Relaxed structures: amorphous SiO2/HfO2 with an oxide layer of 75% Ag and 25% Sm

Each slab has the added oxide between SiO2 below and HfO2 above. Learned potentials melted, quenched and relaxed it. DFT then relaxed only its middle, for up to 12 steps.

A slab (Ag6Hf24O102Si24Sm2), relaxed in r2SCAN:
158
Lattice="10.5 0 0 0 10.5 0 0 0 28" pbc="T T F"
O 0.204 5.249 5.017
O 2.096 7.242 5.151
O 9.776 2.42 5.272
O 7.091 1.838 5.418
O 10 7.893 5.373
O 7.37 8.236 5.356
O 4.869 7.239 5.487
O 8.949 10.359 5.481
Si 0.604 6.722 5.638
Si 8.625 1.405 5.904
Si 10.411 3.842 5.854
O 4.255 3.054 6.022
Si 3.409 7.758 5.995
Si 8.78 8.806 5.954
O 3.461 9.398 6.02
Si 6.324 7.329 6.208
Si 5.748 2.313 6.305
O 1.421 3.504 6.437
O 7.015 5.874 6.397
O 5.224 0.851 6.827
O 9.135 4.276 6.767
Si 2.862 2.906 6.944
O 2.651 1.291 7.013
Si 3.783 0.12 7.051
O 6.499 3.457 7.177
Si 7.624 4.631 7.221
O 0.657 6.54 7.255
O 8.755 1.414 7.547
O 3.221 7.095 7.473
O 8.639 8.682 7.603
O 6.136 8.044 7.672
Si 1.826 6.92 8.297
O 3.176 3.6 8.402
O 3.758 9.966 8.512
Si 7.291 8.768 8.562
O 7.843 4.937 8.785
O 7.026 10.352 8.81
Si 8.364 0.807 8.992
O 1.647 8.305 9.098
O 5.025 5.26 9.365
O 2.206 5.735 9.358
O 9.635 0.005 9.562
Si 3.476 4.679 9.565
Si 2.73 9.446 9.666
Si 6.547 4.893 9.93
O 7.623 8.045 9.901
O 8.105 2.033 9.993
O 1.758 0.162 10.059
O 9.662 6.324 10.649
Si 0.279 0.374 10.684
O 6.294 3.515 10.723
Sm 10.36 4.063 10.876
O 3.551 8.87 10.901
O 3.24 4.1 11.045
Si 8.299 7.05 10.98
O 7.017 5.983 11.06
O 0.195 1.872 11.176
Ag 5.016 7.139 11.331
Si 7.515 2.643 11.396
Ag 1.253 7.365 11.685
O 0.046 9.658 11.789
O 8.555 3.67 12.054
O 8.366 8.027 12.276
Ag 4.942 9.693 12.25
O 7.078 1.502 12.423
O 1.104 4.893 12.379
Si 2.706 4.792 12.487
O 3.347 6.267 12.508
Si 9.473 9.058 12.873
O 8.791 10.336 13.568
O 3.135 3.916 13.74
Si 7.389 0.678 13.827
O 10.351 8.198 13.91
O 6.177 10.108 13.897
Ag 2.967 7.663 13.997
Ag 8.533 3.755 14.454
Ag 0.709 0.11 14.703
O 4.825 2.177 14.663
Si 3.477 2.948 14.973
O 7.683 1.593 15.113
Sm 4.364 0.098 15.233
O 2.37 1.746 15.26
Hf 10.26 6.748 15.295
O 2.539 9.125 15.339
O 1.28 5.605 15.417
O 8.586 5.786 15.517
O 3.398 3.687 16.466
O 5.796 0.463 16.945
O 5.764 6.574 16.924
O 8.643 3.54 16.997
O 0.317 7.643 16.957
O 0.747 0.194 17.095
O 6.196 3.601 17.089
Hf 7.41 1.845 17.22
O 0.905 3.508 17.237
Hf 2.144 5.207 17.222
Hf 7.396 5.397 17.23
O 3.015 7.03 17.196
O 3.263 0.128 17.272
Hf 2.071 1.822 17.403
Hf 2.193 8.867 17.388
O 8.293 10.261 17.407
O 8.158 7.491 17.535
Si 7.783 8.924 18.184
Hf 4.703 6.915 18.51
Hf 4.794 0.185 18.642
Hf 9.942 3.596 18.585
Hf 10.044 0.141 18.705
O 8.902 1.822 18.733
O 3.658 2.037 18.709
Hf 4.967 3.602 18.653
O 3.654 5.133 18.695
O 8.902 5.385 18.707
Hf 9.965 7.126 18.746
O 3.842 8.807 18.727
O 0.929 5.525 18.925
O 6.357 8.982 18.956
O 0.923 1.786 19.131
O 6.244 1.842 19.085
O 6.23 5.344 19.122
O 0.994 8.879 19.1
O 8.966 8.906 19.333
O 5.103 0.121 20.758
O 10.355 0.122 20.757
O 5.103 3.621 20.759
O 10.354 3.62 20.754
O 5.104 7.12 20.756
O 10.353 7.126 20.756
O 2.381 7.126 20.948
O 2.383 0.125 20.951
O 7.633 0.118 20.956
O 2.382 3.624 20.953
O 7.63 3.617 20.953
O 7.631 7.122 20.954
Hf 1.268 1.874 21.239
Hf 6.517 1.868 21.243
Hf 1.268 5.375 21.236
Hf 6.518 5.37 21.241
Hf 1.265 8.875 21.237
Hf 6.517 8.87 21.242
Hf 3.851 0.122 22.343
Hf 9.105 0.12 22.345
Hf 3.854 3.623 22.344
Hf 9.105 3.619 22.34
Hf 3.851 7.123 22.34
Hf 9.104 7.123 22.342
O 5.148 1.87 22.716
O 10.399 1.874 22.713
O 5.15 5.375 22.716
O 10.4 5.375 22.71
O 5.142 8.87 22.71
O 10.395 8.875 22.712
O 2.706 1.875 22.768
O 7.958 1.871 22.77
O 2.708 5.375 22.763
O 7.96 5.369 22.765
O 2.701 8.874 22.767
O 7.953 8.871 22.775

A slab (Ag6Hf24O102Si24Sm2), relaxed in r2SCAN:
158
Lattice="10.5 0 0 0 10.5 0 0 0 29" pbc="T T F"
O 7.592 0.254 5.445
O 5.003 0.852 5.436
O 8.409 8.034 5.45
O 2.281 0.068 5.722
O 10.147 10.115 5.671
O 7.334 5.437 5.822
O 4.732 4.597 5.885
O 6.743 2.852 5.991
Si 8.635 9.6 5.973
Si 6.46 1.243 6.105
Si 3.574 0.929 6.234
O 3.147 2.494 6.189
O 2.041 4.934 6.159
O 9.927 5.965 6.255
Si 8.407 6.592 6.281
Si 6.264 4.363 6.44
Si 3.355 4.049 6.574
Si 0.918 10.482 6.62
Si 0.693 5.272 7.026
O 0.814 1.424 7.342
O 8.428 9.501 7.582
O 3.861 0.274 7.709
O 6.341 0.931 7.698
O 0.218 3.897 7.691
O 7.872 6.981 7.773
O 0.94 9.397 7.824
O 5.873 8.886 7.889
O 6.105 4.55 8.072
O 3.555 4.084 8.199
O 1.153 6.205 8.254
Si 7.405 8.448 8.277
Si 0.314 2.493 8.432
Si 5.293 10.36 8.35
O 9.287 2.164 8.825
Si 4.897 4.13 9.113
Si 0.564 9.442 9.41
O 5.201 2.68 9.747
O 9.777 10.342 9.713
O 1.179 2.499 9.83
Si 1.164 6.661 9.769
O 0.202 7.943 9.904
O 7.567 8.54 9.88
O 5.045 10.29 9.924
Si 9.002 1.205 10.092
O 2.699 6.984 10.245
O 7.421 1.159 10.323
O 4.737 5.232 10.288
O 1.812 9.881 10.336
O 0.573 5.533 10.751
Si 6.324 2.269 10.883
Si 3.737 6.169 11.184
O 9.732 1.795 11.424
Si 0.787 2.258 11.417
O 6.999 3.598 11.373
Si 7.678 8.679 11.493
Si 5.126 10.312 11.535
Si 2.107 10.12 11.924
O 5.515 1.335 11.973
O 6.241 9.252 12.031
O 1.762 1.199 12.14
O 4.764 6.899 12.144
O 8.126 7.224 12.084
Si 1.129 5.12 12.219
O 2.791 5.217 12.151
O 8.816 9.609 12.176
O 3.703 9.91 12.184
O 0.883 3.554 12.355
Sm 6.709 5.548 12.391
O 1.297 9.198 12.971
O 0.534 6.066 13.353
Sm 9.915 8.032 13.51
Ag 8.22 0.56 13.578
O 7.483 4.096 14.02
Ag 3.694 4.746 14.198
Ag 4.237 7.558 14.168
O 6.418 6.547 14.469
O 10.12 2.811 14.647
Si 8.574 3.207 14.911
Ag 2.331 9.544 15.085
O 7.754 1.835 15.186
Ag 1.567 6.57 15.389
Hf 6.628 5.154 15.711
O 9.653 7.82 15.738
O 2.166 4.17 15.832
Hf 1.088 2.593 16.035
O 2.454 1.038 16.128
O 8.59 4.4 16.068
O 4.801 4.498 16.134
O 3.542 7.799 16.151
Ag 8.13 0.267 16.529
Si 9.438 7.944 17.337
O 10.269 3.045 17.515
Hf 3.379 4.389 17.629
O 7.093 5.809 17.593
O 8.082 8.911 17.646
O 2.03 6.077 17.739
O 7.518 2.758 17.844
O 2.166 2.686 17.899
Hf 3.482 1.049 17.981
O 0.147 8.761 18.03
Hf 8.679 4.367 18.117
O 9.633 6.461 18.12
Hf 3.43 7.682 18.074
O 2.791 9.639 18.129
O 5.416 0.486 18.427
O 4.554 2.889 18.47
O 4.41 5.828 18.664
O 5.266 8.165 18.83
Hf 6.766 9.514 19.156
O 10.432 0.838 19.271
Hf 6.327 2.349 19.262
Hf 6.236 6.277 19.34
Hf 0.744 2.638 19.359
Hf 0.856 5.981 19.372
Hf 1.139 9.789 19.36
O 10.067 4.354 19.651
O 2.439 0.984 19.796
O 2.15 4.413 19.772
O 7.232 4.4 19.794
O 2.045 7.752 19.804
O 7.498 0.772 19.883
O 7.54 7.766 19.91
O 1.034 2.596 21.465
O 6.283 2.599 21.476
O 1.032 6.1 21.469
O 6.279 6.101 21.482
O 1.03 9.591 21.465
O 6.277 9.594 21.478
O 3.563 2.595 21.666
O 8.81 2.597 21.67
O 3.562 6.095 21.663
O 8.808 6.097 21.67
O 3.559 9.592 21.671
O 8.806 9.592 21.674
Hf 2.45 0.843 21.948
Hf 2.448 4.344 21.948
Hf 7.698 0.844 21.96
Hf 7.696 4.345 21.962
Hf 2.445 7.843 21.951
Hf 7.692 7.845 21.964
Hf 5.033 2.593 23.06
Hf 10.288 2.593 23.053
Hf 5.027 6.094 23.063
Hf 10.283 6.093 23.056
Hf 5.031 9.592 23.063
Hf 10.286 9.591 23.055
O 1.081 0.841 23.419
O 6.328 0.846 23.431
O 1.081 4.34 23.422
O 6.327 4.341 23.437
O 1.081 7.846 23.429
O 6.328 7.849 23.442
O 3.886 0.845 23.482
O 9.141 0.845 23.482
O 3.884 4.347 23.479
O 9.14 4.347 23.484
O 3.884 7.841 23.482
O 9.139 7.841 23.486

A slab (Ag6Hf24O102Si24Sm2), relaxed in r2SCAN:
158
Lattice="10.5 0 0 0 10.5 0 0 0 29" pbc="T T F"
O 1.678 7.81 5.261
O 2.26 10.498 5.494
O 1.025 2.388 5.704
O 9.948 6.637 5.726
O 1.518 5.007 5.759
O 4.038 8.484 5.913
O 7.526 5.428 6.032
Si 1.042 6.544 6.043
Si 2.509 8.99 6.019
Si 2.102 1.363 6.369
O 3.497 2.172 6.359
O 5.747 3.474 6.434
O 5.216 6.1 6.394
O 5.687 0.768 6.519
Si 0.705 3.779 6.479
O 9.637 4.157 6.452
Si 9.001 5.64 6.581
Si 6.244 4.941 6.88
Si 4.938 7.596 6.922
Si 4.978 2.168 6.974
O 6.199 8.6 7.194
O 1.365 6.654 7.642
O 2.074 9.091 7.572
Si 6.011 10.142 7.66
O 1.629 1.094 7.918
O 0.963 3.523 8.081
O 8.922 6.267 8.073
O 7.383 0.137 8.328
O 4.189 7.248 8.29
O 9.574 1.588 8.377
O 6.573 4.87 8.487
O 4.911 2.234 8.617
Si 1.471 7.997 8.567
Si 0.591 2.062 8.721
O 4.709 10.22 8.686
O 10.448 8.305 8.994
Si 8.236 1.189 9.196
Si 9.221 7.307 9.237
O 7.928 8.268 9.378
O 7.625 2.645 9.65
Si 6.831 4.105 9.913
O 2.219 7.434 9.882
Si 3.875 7.434 9.9
Si 4.417 2.544 10.131
O 0.705 1.971 10.325
Si 4.802 10.186 10.302
O 2.956 3.131 10.354
O 8.593 0.131 10.519
O 5.499 3.595 10.691
O 4.703 6.43 10.733
O 9.556 6.578 10.663
O 3.88 8.934 10.691
Si 7.711 9.204 10.688
O 4.41 1.11 10.909
O 7.456 5.243 10.87
O 6.25 9.819 10.855
Si 1.704 2.754 11.355
Si 8.262 6.428 11.676
Ag 1.354 6.448 11.794
O 7.839 8.052 11.848
O 1.143 4.115 11.986
Ag 4.322 5.584 12.553
O 2.033 1.964 12.735
Ag 3.811 8.527 12.949
Ag 9.362 0.198 13.026
O 8.465 5.919 13.146
Ag 1.577 10.3 13.531
Hf 1.924 3.845 13.936
O 1.236 5.751 13.967
O 0.448 8.393 14.04
O 3.804 4.273 14.085
Ag 6.568 10.15 14.47
O 6.268 5.24 14.593
Si 7.796 5.736 14.643
Si 1.404 7.216 14.702
O 2.977 7.556 14.688
O 4.587 9.774 14.841
O 8.564 0.089 14.984
O 8.775 4.525 15.165
O 6.657 2.328 15.425
O 7.823 7.114 15.432
Hf 5.257 3.653 15.501
O 1.917 0.628 15.592
O 0.824 3.45 15.565
O 3.82 2.412 15.874
Sm 9.386 8.616 15.983
Si 9.826 3.825 16.125
O 0.748 7.043 16.189
Sm 4.778 7.709 16.23
Hf 3.847 0.457 16.31
O 9.45 2.284 16.537
Hf 7.643 1.199 16.754
Hf 0.861 1.383 17.046
O 3.414 6.23 17.247
O 3.447 9.2 17.298
O 5.738 0.522 17.376
O 5.297 4.351 17.446
O 0.035 10.194 17.413
O 9.957 4.713 17.47
O 8.057 9.821 17.522
O 2.61 1.026 18.142
Hf 0.835 6.416 18.148
O 5.921 7.984 18.102
Si 3.948 5.073 18.193
O 2.675 4.066 18.298
O 9.763 7.658 18.338
O 7.681 2.523 18.442
O 0.544 2.401 18.932
Hf 6.172 9.661 18.897
O 1.959 7.612 19.105
Hf 2.629 9.438 19.135
Hf 9.591 9.458 19.13
Hf 6.188 3.641 19.303
Hf 9.571 3.773 19.29
O 4.6 2.442 19.583
Hf 2.669 2.555 19.55
O 0.526 5.14 19.731
O 4.628 5.211 19.661
O 7.847 4.796 19.773
O 4.387 10.129 19.785
O 0.862 10.235 19.808
O 7.894 10.268 19.846
O 2.622 3.804 21.398
O 6.124 3.804 21.399
O 9.624 3.806 21.401
O 2.624 9.054 21.387
O 6.121 9.056 21.387
O 9.624 9.059 21.385
O 2.623 1.08 21.581
O 6.123 1.081 21.585
O 9.623 1.085 21.583
O 2.624 6.328 21.592
O 6.124 6.329 21.591
O 9.624 6.331 21.581
Hf 0.873 5.214 21.882
Hf 4.373 5.214 21.883
Hf 7.874 5.213 21.883
Hf 0.872 10.466 21.869
Hf 4.372 10.464 21.867
Hf 7.873 10.467 21.868
Hf 2.623 2.546 22.977
Hf 6.123 2.546 22.979
Hf 9.624 2.547 22.981
Hf 2.624 7.802 22.974
Hf 6.124 7.803 22.973
Hf 9.624 7.801 22.968
O 0.872 9.092 23.339
O 4.371 9.093 23.34
O 7.87 9.092 23.337
O 0.873 1.397 23.399
O 4.372 1.398 23.397
O 7.873 1.397 23.401
O 0.874 3.84 23.354
O 4.372 3.839 23.352
O 7.872 3.839 23.355
O 0.869 6.652 23.403
O 4.374 6.653 23.406
O 7.877 6.653 23.403

A slab (Ag6Hf24O102Si24Sm2), relaxed in r2SCAN:
158
Lattice="10.5 0 0 0 10.5 0 0 0 29" pbc="T T F"
O 0.426 2.668 5.339
O 5.72 2.302 5.404
O 3.056 2.138 5.461
O 8.345 2.953 5.492
O 6.562 4.777 5.97
Si 6.883 3.196 6.099
Si 9.728 3.36 6.2
Si 4.426 1.811 6.252
Si 1.737 2.535 6.295
O 10.031 4.957 6.325
O 4.343 6.039 6.294
O 3.531 8.483 6.372
O 1.696 6.511 6.473
O 4.562 0.267 6.628
Si 3.181 6.99 6.874
Si 5.746 5.693 7.019
O 1.871 3.975 7.063
Si 0.891 5.282 7.165
O 1.403 1.349 7.371
O 6.633 6.939 7.507
Si 4.098 9.515 7.495
O 4.299 2.592 7.675
O 6.863 2.815 7.694
O 9.836 2.84 7.754
O 9.449 0.381 8.229
Si 0.095 1.511 8.326
O 5.412 4.876 8.38
O 5.341 8.984 8.384
Si 5.512 3.273 8.494
O 3.284 7.019 8.509
O 7.892 8.933 8.556
O 2.936 9.624 8.647
O 0.522 5.616 8.703
Si 6.588 8.017 8.711
Si 8.498 10.206 9.347
Si 2.769 8.239 9.519
O 0.594 1.594 9.846
O 7.375 0.589 10.042
O 5.508 2.741 10.014
O 1.273 7.77 9.952
Si 0.881 6.195 10.156
O 6.428 7.456 10.214
O 9.589 9.985 10.609
O 2.205 5.489 10.776
O 3.564 8.602 10.928
Si 0.308 0.49 10.982
O 8.612 3.683 11.042
O 3.972 0.774 11.072
O 10.08 6.006 11.095
Si 4.616 2.248 11.285
O 4.908 5.597 11.267
O 1.593 10.147 11.343
O 3.461 3.352 11.512
Si 6.133 6.643 11.598
Si 3.455 4.979 11.667
Si 3.16 10.013 11.664
Sm 7.79 1.817 11.774
Si 8.917 5.064 11.756
O 7.544 5.907 11.951
O 10.393 1.434 12.238
O 5.667 2.166 12.506
O 5.726 7.506 12.92
O 3.193 5.325 13.214
O 9.504 4.738 13.273
O 3.24 10.037 13.294
Ag 7.189 9.201 13.466
O 8.585 0.623 13.783
Si 10.132 1.052 13.815
Ag 5.451 0.822 14.167
O 0.69 10.416 14.261
Ag 1.855 3.899 14.358
O 10.438 2.551 14.542
Sm 4.087 6.785 14.624
Si 2.195 9.8 14.585
Si 9.482 3.935 14.658
O 2.231 8.19 14.768
O 8.024 3.263 14.949
Ag 0.703 6.67 15.149
Ag 4.157 3.065 15.72
O 6.212 9.944 15.654
O 2.741 0.112 15.841
O 9.857 4.958 15.836
O 2.914 5.232 15.94
Ag 6.733 7.881 15.927
O 5.603 6.021 16.154
O 6.133 2.017 16.289
Si 7.608 2.582 16.354
O 8.505 1.483 17.131
Hf 5.96 0.093 17.487
O 7.743 3.811 17.51
O 0.865 1.221 17.739
O 4.236 1.303 17.692
O 7.992 6.433 17.714
O 0.856 6.46 17.672
O 0.802 9.216 17.714
O 4.38 9.249 17.672
O 0.884 3.926 17.808
O 7.936 9.414 17.798
Hf 2.589 0.093 17.893
O 4.436 4.174 17.908
Hf 2.507 5.144 17.881
Hf 6.21 5.294 17.874
Hf 9.717 5.328 17.981
Hf 9.713 0.029 18.097
O 2.905 6.808 19.006
O 6.303 1.512 19.113
O 5.961 6.814 19.134
Hf 0.942 7.881 19.189
Hf 7.89 7.955 19.21
Hf 0.926 2.578 19.287
Hf 4.423 2.635 19.252
Hf 7.916 2.644 19.347
Hf 4.425 8.136 19.314
O 2.651 1.507 19.508
O 9.681 6.811 19.464
O 9.583 1.459 19.554
O 9.547 4.069 19.638
O 2.631 4.013 19.716
O 6.27 4.034 19.725
O 2.616 9.299 19.678
O 6.16 9.291 19.714
O 9.665 9.282 19.724
O 0.9 2.893 21.379
O 4.402 2.893 21.376
O 7.91 2.89 21.379
O 0.9 8.144 21.368
O 4.401 8.145 21.369
O 7.905 8.139 21.371
O 0.9 0.171 21.563
O 4.404 0.171 21.565
O 7.903 0.168 21.56
O 0.898 5.418 21.571
O 4.4 5.417 21.572
O 7.902 5.417 21.572
Hf 2.65 9.556 21.849
Hf 9.651 9.55 21.849
Hf 2.648 4.303 21.862
Hf 6.151 4.305 21.863
Hf 9.65 4.3 21.866
Hf 6.152 9.554 21.853
Hf 0.9 1.635 22.959
Hf 4.403 1.639 22.958
Hf 7.904 1.633 22.958
Hf 0.899 6.892 22.955
Hf 4.398 6.893 22.955
Hf 7.901 6.89 22.958
O 2.652 2.93 23.333
O 6.15 2.931 23.333
O 9.652 2.927 23.341
O 2.647 8.184 23.321
O 6.147 8.185 23.327
O 9.651 8.182 23.327
O 2.651 0.489 23.378
O 6.155 0.489 23.381
O 9.649 0.484 23.379
O 2.648 5.743 23.386
O 6.15 5.745 23.385
O 9.648 5.741 23.388

A slab (Ag6Hf24O102Si24Sm2), relaxed in r2SCAN:
158
Lattice="10.5 0 0 0 10.5 0 0 0 29" pbc="T T F"
O 8.34 2.939 5.291
O 9.342 5.638 5.53
O 2.795 9.296 5.721
O 4.373 0.968 5.879
O 0.444 3.66 5.889
O 0.24 7.899 5.854
Si 9.357 4.074 5.977
O 2.63 5.498 5.995
O 7.881 7.636 6.251
O 5.598 9.187 6.301
O 5.832 3.13 6.419
Si 9.432 7.019 6.398
Si 4.148 9.952 6.426
O 2.979 3.093 6.496
Si 1.805 4.212 6.621
O 5.072 6.774 6.588
Si 1.552 8.604 6.594
Si 4.413 2.364 6.727
Si 7.42 2.819 6.699
Si 6.339 7.835 6.865
Si 3.541 6.37 7.043
O 8.438 3.956 7.375
O 2.469 7.542 7.458
O 0.802 9.751 7.457
O 7.462 1.465 7.632
O 9.897 6.681 7.938
O 3.784 10.035 8.019
O 1.189 4.68 8.077
O 4.423 2.023 8.315
O 3.766 5.393 8.318
O 6.7 7.83 8.443
Si 0.62 0.262 8.697
O 9.77 1.144 8.683
O 1.883 1.278 8.697
Si 3.447 0.871 8.88
Si 0.252 5.694 8.938
Si 8.202 1.289 9.087
Si 3.07 6.195 9.642
O 4.004 7.537 9.58
O 1.457 6.504 9.697
Si 5.585 7.943 9.717
Ag 5.75 3.635 9.843
O 9.849 4.718 9.763
O 8.081 2.716 9.973
O 0.695 9.835 10.017
O 7.897 10.497 10.008
O 5.59 9.47 10.179
O 3.7 0.648 10.433
Ag 1.236 2.809 10.59
Si 8.882 3.949 10.814
O 3.356 5.182 10.811
O 6.006 6.926 10.908
O 8.377 7.911 10.99
O 7.807 5.129 11.131
Si 4.88 10.385 11.345
Si 8.127 9.527 11.393
Si 7.486 6.664 11.618
Si 0.567 9.967 11.648
O 5.798 1.185 11.735
O 4.828 3.518 11.901
O 1.31 0.852 12.034
O 9.854 3.492 11.987
O 9.498 10.128 12.006
Si 3.594 4.541 12.286
O 1.12 8.659 12.393
O 4.197 9.539 12.5
O 6.984 9.49 12.51
O 2.296 3.592 12.603
Si 5.495 2.347 12.849
O 0.796 6.14 12.968
O 7.173 6.709 13.17
O 4.043 5.622 13.328
Sm 5.038 7.598 13.396
Hf 2.367 1.466 13.609
O 6.773 2.931 13.576
Si 1.158 7.581 13.621
Hf 0.446 4.278 13.713
O 4.307 1.822 13.821
Ag 6.918 0.131 14.342
O 2.59 7.733 14.446
O 1.968 10.336 14.604
O 1.298 2.633 14.738
O 9.288 3.908 14.675
O 0.098 7.831 14.878
Ag 8.359 7.142 15.03
Hf 7.583 3.398 15.416
O 1.128 5.194 15.426
O 5.126 8.472 15.501
Hf 3.146 9.284 15.799
O 6.593 1.58 15.936
O 6.966 5.148 16.025
Ag 0.398 0.37 16.184
Hf 0.84 6.817 16.525
O 3.433 0.543 16.67
Sm 1.756 3.52 16.841
Si 5.79 8.134 17.039
Hf 5.101 1.436 17.2
O 4.119 3.347 17.162
O 7.283 7.506 17.233
O 1.887 8.633 17.198
O 8.119 3.382 17.445
O 9.794 6.093 17.41
O 0.234 2.032 17.513
O 4.779 6.981 17.567
O 5.607 9.646 17.643
O 2.308 5.791 17.653
Hf 7.91 5.488 17.801
Hf 4.469 5.107 18.182
O 6.261 4.706 18.844
O 5.835 1.737 18.975
O 0.925 3.993 19.158
Hf 7.486 2.847 19.32
Hf 1.823 9.089 19.299
O 1.535 0.6 19.441
O 0.565 7.598 19.385
Hf 0.287 2.1 19.451
Ag 6.534 9.714 19.536
Hf 1.58 5.81 19.553
O 8.891 1.366 19.765
O 8.666 4.429 19.801
O 3.434 4.811 19.818
O 3.262 7.963 19.866
O 2.133 2.706 21.479
O 7.384 2.705 21.469
O 2.134 6.205 21.48
O 7.385 6.205 21.469
O 2.133 9.707 21.48
O 7.383 9.706 21.47
O 4.659 2.701 21.674
O 9.911 2.702 21.67
O 4.659 6.2 21.673
O 9.912 6.203 21.668
O 4.658 9.701 21.674
O 9.91 9.701 21.671
Hf 3.545 0.952 21.966
Hf 8.798 0.951 21.954
Hf 3.545 4.451 21.966
Hf 8.797 4.452 21.954
Hf 3.547 7.951 21.965
Hf 8.798 7.951 21.954
Hf 0.88 2.701 23.062
Hf 6.135 2.7 23.056
Hf 0.88 6.201 23.061
Hf 6.134 6.2 23.055
Hf 0.881 9.7 23.062
Hf 6.135 9.7 23.056
O 2.175 0.954 23.439
O 7.428 0.954 23.427
O 2.175 4.451 23.438
O 7.427 4.453 23.425
O 2.175 7.953 23.436
O 7.427 7.952 23.424
O 4.988 0.95 23.487
O 10.234 0.951 23.482
O 4.987 4.451 23.487
O 10.233 4.452 23.484
O 4.987 7.95 23.487
O 10.233 7.95 23.484

A slab (Ag6Hf24O102Si24Sm2), relaxed in r2SCAN:
158
Lattice="10.5 0 0 0 10.5 0 0 0 29" pbc="T T F"
O 6.88 1.986 5.416
O 9.453 3.037 5.405
O 0.9 5.006 5.509
O 8.8 5.603 5.63
O 7.811 8.13 5.651
O 8.746 0.333 5.789
O 3.539 5.602 5.807
O 6.226 5.941 5.909
Si 8.409 1.913 5.992
Si 9.922 4.499 6.026
O 1.839 7.519 6.02
O 4.389 0.881 6.068
O 4.967 3.49 6.115
Si 5.539 1.998 6.339
Si 2.026 5.938 6.273
Si 7.684 6.596 6.252
O 10.185 8.838 6.338
O 2.057 10.131 6.32
Si 4.941 5.082 6.426
Si 8.664 9.329 6.399
Si 1.22 8.806 6.763
Si 3.386 0.126 7.11
O 8.416 2.32 7.563
O 10.035 4.465 7.654
O 3.985 9.291 7.795
O 5.978 1.661 7.885
O 1.813 5.718 7.874
O 7.998 6.759 7.867
O 8.048 9.364 7.919
O 4.933 5.23 8.029
O 3.024 1.074 8.353
O 1.264 8.725 8.384
O 1.68 3.224 8.452
Si 0.859 4.606 8.569
O 5.887 7.891 8.578
Si 7.259 2.281 8.678
Si 7.469 8.053 8.719
Si 4.512 8.521 9.097
Si 2.844 2.41 9.215
O 6.788 3.727 9.253
Si 5.291 4.395 9.328
O 4.213 3.209 9.474
O 9.881 10.194 9.468
O 3.497 7.457 9.652
Si 0.657 9.206 9.751
O 7.896 1.489 9.93
O 0.441 4.837 10.12
O 7.843 8.078 10.297
Si 9.104 0.618 10.532
O 4.902 9.454 10.455
O 5.362 5.345 10.629
O 1.676 10.11 10.616
O 2.399 2.051 10.739
O 0.19 7.985 10.678
O 10.318 1.477 11.223
O 2.695 5.358 11.183
Si 1.385 0.996 11.397
Si 1.185 4.964 11.582
Si 4.162 5.769 11.703
O 8.419 10.255 11.711
Si 7.89 8.728 11.788
Si 4.825 8.816 11.943
Ag 7.411 4.719 11.953
O 4.344 7.298 12.137
Si 0.092 7.677 12.263
O 1.144 3.652 12.522
O 0.446 6.129 12.452
O 6.412 8.773 12.482
O 9.006 7.92 12.67
Ag 9.533 3.129 12.89
O 1.716 0.681 12.952
O 4.476 4.864 12.98
O 3.822 9.649 12.957
O 1.156 8.6 13.078
Ag 6.959 2.391 13.188
Ag 3.052 2.963 13.285
Si 2.24 9.717 13.557
O 5.008 2.335 13.985
Ag 8.143 4.498 14.641
Ag 6.4 7.907 14.92
O 2.439 9.828 15.125
Sm 4.673 4.54 15.174
Sm 4.488 0.628 15.328
O 6.637 5.877 15.416
O 6.42 9.912 15.473
O 2.98 2.772 15.593
O 2.972 5.661 15.813
O 8.413 4.302 17.095
O 8.336 7.898 17.122
O 3.189 0.734 17.241
O 0.641 0.889 17.172
O 8.307 0.955 17.227
O 5.753 1.195 17.204
O 5.799 4.236 17.243
O 0.9 4.362 17.244
O 0.624 7.911 17.152
O 3.148 8.012 17.249
Hf 1.905 2.514 17.268
Hf 1.949 6.292 17.306
O 5.865 7.861 17.316
Hf 7.204 6.168 17.441
Hf 7.203 9.647 17.414
Hf 1.942 9.612 17.51
Hf 7.274 2.651 17.687
O 3.433 2.826 18.609
Hf 9.813 0.884 18.728
Hf 9.94 4.395 18.704
O 3.444 5.991 18.704
Hf 4.498 7.905 18.744
Hf 9.793 7.875 18.691
Hf 4.528 0.905 18.788
Hf 4.65 4.407 18.872
O 8.722 6.095 18.852
O 8.714 9.631 18.906
O 8.717 2.679 19.065
O 3.414 9.651 19.078
O 5.958 9.752 19.096
O 0.736 2.599 19.169
O 6 6.095 19.19
O 0.719 6.152 19.177
O 0.717 9.643 19.17
O 5.974 2.646 19.289
O 4.843 0.895 20.872
O 10.091 0.892 20.868
O 4.841 4.393 20.873
O 10.091 4.388 20.864
O 4.841 7.893 20.871
O 10.089 7.891 20.864
O 2.122 0.891 21.063
O 7.372 0.897 21.067
O 2.121 4.394 21.06
O 7.37 4.395 21.066
O 2.121 7.892 21.064
O 7.37 7.896 21.072
Hf 1.007 2.642 21.345
Hf 1.008 6.141 21.346
Hf 1.008 9.642 21.348
Hf 6.256 2.645 21.355
Hf 6.258 6.145 21.356
Hf 6.259 9.646 21.354
Hf 3.594 0.892 22.455
Hf 8.846 0.894 22.455
Hf 3.592 4.392 22.455
Hf 8.846 4.392 22.453
Hf 3.595 7.891 22.456
Hf 8.848 7.893 22.456
O 4.892 2.642 22.832
O 10.144 2.643 22.825
O 4.893 6.144 22.831
O 10.144 6.14 22.821
O 4.892 9.642 22.828
O 10.144 9.638 22.824
O 2.449 2.645 22.871
O 7.701 2.646 22.88
O 2.449 6.142 22.877
O 7.703 6.143 22.882
O 2.45 9.643 22.878
O 7.702 9.649 22.882
